Relaxed surfaces of Gd4Au2O9 (Pbcn)

Miller indices refer to the conventional cell with roughly a = 11.8 Å, b = 6.0 Å, c = 11.8 Å. A slab's termination, or an adsorbate's site, needn't be the most stable one. Unless it was free, the lattice is the bulk crystal's, which may come from another functional.

A (010) slab (16 Au, 32 Gd and 72 O atoms), relaxed in r2SCAN:
120
Lattice="11.7706 0 0 0 11.7748 0 0 0 27.0389" pbc="T T F"
O 4.48 0.761 7.895
O 7.291 5.126 7.895
O 1.842 1.829 8.146
O 9.928 4.059 8.146
Au 9.143 5.958 8.072
O 5.885 8.831 8.071
Au 2.628 11.705 8.072
O 8.294 7.711 8.321
O 3.477 9.951 8.321
O 10.89 6.875 8.526
O 0.881 10.787 8.526
Gd 3.829 2.648 8.857
Gd 7.942 3.24 8.857
Gd 6.193 6.978 8.9
Gd 5.578 10.684 8.9
Gd 11.758 1.04 9.215
Gd 0.013 4.847 9.215
Gd 1.903 8.821 9.424
Gd 9.868 8.841 9.424
O 9.527 1.841 9.703
O 2.244 4.046 9.703
O 6.814 1.154 9.785
O 4.957 4.733 9.785
Au 8.571 0.122 9.968
Au 3.2 5.765 9.968
O 1.391 6.593 10.086
O 10.379 11.069 10.086
O 3.984 7.609 10.195
O 7.787 10.053 10.195
O 0 2.944 10.539
O 0 8.831 10.76
O 3.92 1.777 10.91
O 7.85 4.11 10.91
O 1.309 0.667 11.046
O 10.462 5.22 11.046
Au 8.607 6.001 11.055
Au 3.164 11.661 11.055
O 6.809 6.907 11.185
O 4.961 10.755 11.185
O 9.453 7.757 11.36
O 2.317 9.906 11.36
Gd 1.86 2.834 11.778
Gd 9.91 3.054 11.778
Gd 6.037 1.05 12.033
Gd 5.733 4.837 12.033
Gd 11.697 6.962 11.987
Gd 0.073 10.7 11.987
Gd 4.056 8.654 12.323
Gd 7.714 9.008 12.323
O 8.181 1.856 12.766
O 3.59 4.032 12.766
O 10.848 1.026 12.858
O 0.922 4.862 12.858
Au 9.053 0.107 13.031
Au 2.718 5.78 13.031
O 1.947 7.663 13.145
O 9.824 9.999 13.145
O 4.572 6.529 13.15
O 7.198 11.133 13.15
O 5.885 2.944 13.34
O 5.885 8.831 13.699
O 4.572 0.642 13.888
O 1.947 1.776 13.894
O 9.824 4.112 13.894
O 7.198 5.245 13.888
Au 9.053 5.995 14.008
Au 2.718 11.667 14.008
O 10.848 6.913 14.181
O 0.922 10.749 14.181
O 8.181 7.743 14.273
O 3.59 9.919 14.273
Gd 4.056 2.767 14.716
Gd 7.714 3.121 14.716
Gd 6.037 6.938 15.006
Gd 5.733 10.724 15.006
Gd 11.697 1.075 15.052
Gd 0.074 4.813 15.052
Gd 1.86 8.721 15.261
Gd 9.91 8.941 15.261
O 9.453 1.869 15.678
O 2.317 4.018 15.678
O 6.809 1.02 15.854
O 4.961 4.867 15.854
Au 8.607 0.114 15.984
Au 3.164 5.773 15.984
O 1.309 6.554 15.993
O 10.462 11.108 15.993
O 3.92 7.665 16.129
O 7.85 9.998 16.129
O 0 2.944 16.279
O 0 8.831 16.5
O 3.984 1.722 16.844
O 7.787 4.166 16.844
O 1.391 0.705 16.953
O 10.379 5.182 16.953
Au 8.57 6.01 17.071
Au 3.2 11.653 17.071
O 6.813 7.042 17.254
O 9.527 7.728 17.336
O 2.244 9.934 17.336
O 4.957 10.62 17.254
Gd 1.903 2.933 17.615
Gd 9.868 2.954 17.615
Gd 11.757 6.928 17.824
Gd 0.013 10.735 17.824
Gd 6.193 1.091 18.14
Gd 5.577 4.796 18.14
Gd 3.829 8.535 18.182
Gd 7.942 9.127 18.182
O 10.89 0.988 18.513
O 0.881 4.9 18.513
O 8.294 1.823 18.718
O 3.476 4.064 18.718
O 1.842 7.716 18.893
O 9.928 9.946 18.893
Au 9.143 0.07 18.967
O 5.885 2.944 18.969
Au 2.627 5.817 18.967
O 4.48 6.648 19.144
O 7.291 11.014 19.144

A (111) slab (24 Au, 48 Gd and 108 O atoms), relaxed in r2SCAN:
180
Lattice="13.196 0 0 2.6968 12.9213 0 0 0 30.822" pbc="T T F"
Gd 2.627 12.116 7.954
O 11.185 0.251 8.105
O 14.76 10.382 8.428
O 10.398 3.361 8.564
O 5.41 9.28 8.61
O 3.032 0.703 8.84
O 11.623 7.566 8.757
Au 11.89 1.998 8.886
Gd 11.732 5.323 8.972
Au 7.035 8.231 9.055
Gd 6.19 11.369 9.263
Gd 12.815 11.445 9.292
O 8.195 12.39 9.332
O 0.272 0.883 9.415
O 8.706 7.198 9.365
O 10.61 11.094 9.45
Au 4.838 1.326 9.459
O 13.851 6.028 9.506
O 3.871 11.291 9.539
O 12.872 3.506 9.711
Gd 3.239 9.098 9.69
Gd 1.934 2.509 9.903
O 4.087 3.158 9.917
Au 13.255 7.908 9.893
Gd 10.188 8.97 9.86
Gd 8.846 2.549 10.004
O 3.71 6.901 10.039
O 6.67 1.817 10.198
O 7.752 9.715 10.161
O 9.3 0.371 10.483
O 12.397 9.577 10.513
O 6.246 5.566 10.647
O 10.836 5.429 10.988
Gd 9.818 12.494 10.993
Au 5.294 7.199 11.207
O 14.757 8.411 11.17
O 14.326 11.771 11.165
Gd 8.399 6.09 11.348
Gd 2.109 5.992 11.373
O 5.719 11.568 11.431
Gd 3.463 12.466 11.441
Au 10.996 0.741 11.528
Gd 5.669 3.588 11.546
O 8.01 3.826 11.569
O 10.359 2.603 11.724
O 1.391 3.767 11.727
O 2.318 1.258 11.768
O 4.522 9.016 11.775
O 9.81 8.12 11.961
Gd 12.367 3.802 12.087
Au 3.977 0.208 12.197
Au 11.474 6.974 12.168
O 6.901 7.488 12.413
O 12.666 1.31 12.501
O 3.788 4.588 12.504
O 13.154 5.948 12.526
Gd 6.784 9.779 12.502
Gd 13.397 10.032 12.553
O 8.204 11.887 12.645
O 11.164 11.086 12.718
O 4.76 1.834 13.115
O 7.702 1.034 13.159
Gd 2.545 2.866 13.462
O 2.713 6.905 13.476
O 12.13 8.305 13.459
O 3.163 11.543 13.526
Gd 9.006 3.142 13.571
O 8.945 5.476 13.586
Au 11.892 12.708 13.707
Au 4.428 5.914 13.823
Gd 3.54 9.041 13.954
O 6.124 4.854 14.062
Gd 10.14 9.401 14.082
O 11.297 3.971 14.194
O 14.489 9.076 14.319
O 13.501 11.629 14.275
O 7.872 9.116 14.375
O 5.514 10.248 14.353
Gd 13.8 6.9 14.544
Au 4.868 12.115 14.46
Gd 6.026 0.375 14.645
O 10.091 1.326 14.588
Gd 12.357 0.421 14.656
Au 10.556 5.789 14.741
Gd 7.395 6.867 14.678
O 1.551 1.102 14.799
O 1.116 4.495 14.822
O 5.038 7.439 15.038
O 9.659 7.458 15.302
O 9.304 11.148 15.411
O 6.589 12.503 15.411
O 3.537 3.271 15.52
O 8.157 3.291 15.784
O 12.08 6.234 16
O 11.645 9.628 16.023
Gd 5.801 3.862 16.143
Au 2.639 4.941 16.081
O 3.105 9.403 16.234
Gd 14.035 10.308 16.166
Gd 7.169 10.354 16.177
Gd 12.592 3.829 16.277
O 5.324 1.613 16.448
Au 11.024 11.536 16.362
O 7.681 0.481 16.47
O 11.903 1.653 16.503
O 15.587 12.022 16.546
O 1.898 6.759 16.628
Gd 3.056 1.328 16.74
O 7.072 5.876 16.76
Gd 9.655 1.688 16.867
Au 8.768 4.816 16.999
Au 4 10.943 17.115
O 4.25 5.254 17.236
O 10.482 3.824 17.346
Gd 4.19 7.588 17.25
O 12.73 12.108 17.296
O 1.065 2.425 17.363
Gd 10.651 7.864 17.36
O 8.436 8.895 17.707
O 5.494 9.696 17.663
O 4.728 12.565 18.104
O 7.689 11.764 18.177
Gd 12.995 0.697 18.269
Gd 6.412 0.95 18.32
O 13.238 4.782 18.296
O 9.408 6.142 18.318
O 13.726 9.42 18.321
O 6.295 3.242 18.409
Au 9.218 10.521 18.625
Au 1.722 3.755 18.654
Gd 14.025 6.927 18.734
O 3.386 2.61 18.861
O 8.673 1.713 19.046
O 11.805 6.962 19.095
O 2.837 8.127 19.098
O 10.878 9.471 19.054
O 5.186 6.904 19.252
Gd 7.527 7.141 19.276
Au 2.199 9.988 19.294
Gd 11.086 4.738 19.448
Gd 12.43 11.185 19.381
O 10.173 12.083 19.391
Gd 4.796 4.639 19.473
Au 7.901 3.53 19.615
O 11.634 2.318 19.652
O 14.762 11.88 19.657
O 2.36 5.301 19.834
Gd 6.075 11.156 19.829
O 6.95 5.163 20.175
O 0.798 1.153 20.309
O 3.895 10.358 20.34
O 6.525 8.912 20.624
O 5.444 1.013 20.663
O 9.486 3.829 20.783
Gd 4.349 8.18 20.818
Au 13.137 2.822 20.928
O 9.108 7.571 20.905
Gd 11.262 8.22 20.919
Gd 3.008 1.76 20.962
Gd 9.957 1.631 21.131
O 13.52 7.223 21.111
O 12.541 4.702 21.316
O 12.022 12.36 21.283
Au 8.358 9.404 21.363
O 12.924 9.847 21.407
O 5.282 12.557 21.372
O 4.49 3.532 21.456
O 7.697 11.26 21.491
Gd 3.077 12.206 21.529
Gd 9.703 12.282 21.559
Au 6.161 2.499 21.767
Gd 1.464 5.406 21.849
Au 14.501 8.732 21.935
O 10.164 10.026 21.982
O 1.573 3.163 22.065
O 7.786 1.449 22.211
O 2.797 7.368 22.257
O 11.631 0.347 22.393
O 15.207 10.478 22.717
Gd 13.266 11.535 22.868
